Relaxed crystal structures

MgTeO4 (Cmmm), relaxed in HSE06:
{"group": "Cmmm", "cell": {"a": 6.339, "b": 6.896, "c": 3.052}, "sites": [["Mg", "2a", 0, 0, 0], ["Te", "2c", 0.5, 0, 0.5], ["O", "4i", 0, 0.3165, 0], ["O", "4h", 0.2088, 0, 0.5]]}
